Relaxed crystal structures

KNb2CS2 (R-3m), relaxed in r2SCAN:
{"group": "R-3m", "cell": {"a": 3.288, "c": 31.754}, "sites": [["C", "3a", 0, 0, 0], ["K", "3b", 0, 0, 0.5], ["S", "6c", 0, 0, 0.0917], ["Nb", "6c", 0, 0, 0.2935]]}

KNb2PS2 (P63/mmc), relaxed in r2SCAN:
{"group": "P6_3/mmc", "cell": {"a": 3.431, "c": 21.937}, "sites": [["K", "2a", 0, 0, 0], ["P", "2c", "1/3", "2/3", 0.25], ["S", "4f", "1/3", "2/3", 0.1058], ["Nb", "4f", "2/3", "1/3", 0.1765]]}

K2Nb6P3S6 (P-62m), relaxed in r2SCAN:
{"group": "P-62m", "cell": {"a": 5.839, "c": 11.291}, "sites": [["K", "2d", "1/3", "2/3", 0.5], ["P", "3f", 0.3337, 0, 0], ["S", "6i", 0.3314, 0, 0.2841], ["Nb", "2e", 0, 0, 0.1451], ["Nb", "4h", "1/3", "2/3", 0.1455]]}

Rb2Nb6P3S6 (P-62m), relaxed in r2SCAN:
{"group": "P-62m", "cell": {"a": 5.851, "c": 11.602}, "sites": [["Rb", "2d", "1/3", "2/3", 0.5], ["P", "3f", 0.3339, 0, 0], ["S", "6i", 0.331, 0, 0.2761], ["Nb", "2e", 0, 0, 0.1408], ["Nb", "4h", "1/3", "2/3", 0.1415]]}

In2Nb6P3S6 (P-62m), relaxed in r2SCAN:
{"group": "P-62m", "cell": {"a": 5.806, "c": 11.314}, "sites": [["In", "2d", "1/3", "2/3", 0.5], ["P", "3f", 0.333, 0, 0], ["S", "6i", 0.3326, 0, 0.2844], ["Nb", "2e", 0, 0, 0.1458], ["Nb", "4h", "1/3", "2/3", 0.1457]]}

K2Nb6P3S6 (Pmc21), relaxed in r2SCAN:
{"group": "Pmc2_1", "cell": {"a": 11.301, "b": 10.086, "c": 5.848}, "sites": [["K", "2b", 0.5, 0.8992, 0.98], ["K", "2b", 0.5, 0.3986, 0.8591], ["P", "2a", 0, 0.9167, 0.6673], ["P", "2a", 0, 0.2498, 0.67], ["P", "2a", 0, 0.5835, 0.6726], ["S", "4c", 0.2841, 0.9167, 0.6646], ["S", "4c", 0.2831, 0.2494, 0.6698], ["S", "4c", 0.2845, 0.5839, 0.6756], ["Nb", "4c", 0.1451, 0.9166, 0.0001], ["Nb", "4c", 0.1453, 0.2506, 0.0032], ["Nb", "4c", 0.1453, 0.5828, 0.0055]]}

K2Nb6P3S6 (P63/mcm), relaxed in r2SCAN:
{"group": "P6_3/mcm", "cell": {"a": 5.839, "c": 22.583}, "sites": [["K", "4d", "1/3", "2/3", 0], ["P", "6g", 0.3337, 0, 0.25], ["S", "12k", 0.3313, 0, 0.108], ["Nb", "4e", 0, 0, 0.1775], ["Nb", "8h", "1/3", "2/3", 0.1773]]}
